Relaxed crystal structures

Lu3BiO6 (Cmc21), relaxed in r2SCAN:
{"group": "Cmc2_1", "cell": {"a": 8.694, "b": 11.011, "c": 5.698}, "sites": [["Lu", "8b", 0.1955, 0.1052, 0], ["Lu", "4a", 0, 0.4008, 0.0517], ["Bi", "4a", 0, 0.1807, 0.486], ["O", "8b", 0.1632, 0.5224, 0.2822], ["O", "8b", 0.1717, 0.2708, 0.2723], ["O", "4a", 0, 0.0198, 0.2319], ["O", "4a", 0, 0.2212, 0.8888]]}

Lu3AuO6 (C2/m), relaxed in r2SCAN:
{"group": "C2/m", "cell": {"a": 12.32, "b": 3.507, "c": 6.363, "beta": 99.24}, "sites": [["Lu", "2a", 0, 0, 0], ["Lu", "4i", 0.2682, 0, 0.764], ["Au", "2d", 0, 0.5, 0.5], ["O", "4i", 0.1742, 0, 0.0341], ["O", "4i", 0.3323, 0, 0.4174], ["O", "4i", 0.4614, 0, 0.7885]]}

Lu3InO6 (Cmc21), relaxed in r2SCAN:
{"group": "Cmc2_1", "cell": {"a": 8.751, "b": 10.808, "c": 5.497}, "sites": [["Lu", "8b", 0.2017, 0.1128, 0], ["Lu", "4a", 0, 0.3991, 0.0571], ["In", "4a", 0, 0.1616, 0.4885], ["O", "8b", 0.1615, 0.519, 0.2825], ["O", "8b", 0.1614, 0.2594, 0.2849], ["O", "4a", 0, 0.0158, 0.2008], ["O", "4a", 0, 0.2221, 0.8432]]}

Lu3IrO6 (R-3), relaxed in r2SCAN:
{"group": "R-3", "cell": {"a": 9.264, "c": 10.599}, "sites": [["Lu", "18f", 0.0428, 0.266, 0.2028], ["Ir", "3a", 0, 0, 0], ["Ir", "3b", 0, 0, 0.5], ["O", "18f", 0.0287, 0.1868, 0.8774], ["O", "18f", 0.0256, 0.211, 0.4032]]}

Lu3GaO6 (P21/c), relaxed in r2SCAN:
{"group": "P2_1/n", "cell": {"a": 5.324, "b": 5.616, "c": 7.945, "beta": 88.48}, "sites": [["Ga", "2a", 0, 0, 0], ["Lu", "2d", 0, 0, 0.5], ["Lu", "4e", 0.5254, 0.9361, 0.2528], ["O", "4e", 0.141, 0.0635, 0.2388], ["O", "4e", 0.7069, 0.1838, 0.0726], ["O", "4e", 0.1759, 0.2956, 0.9263]]}
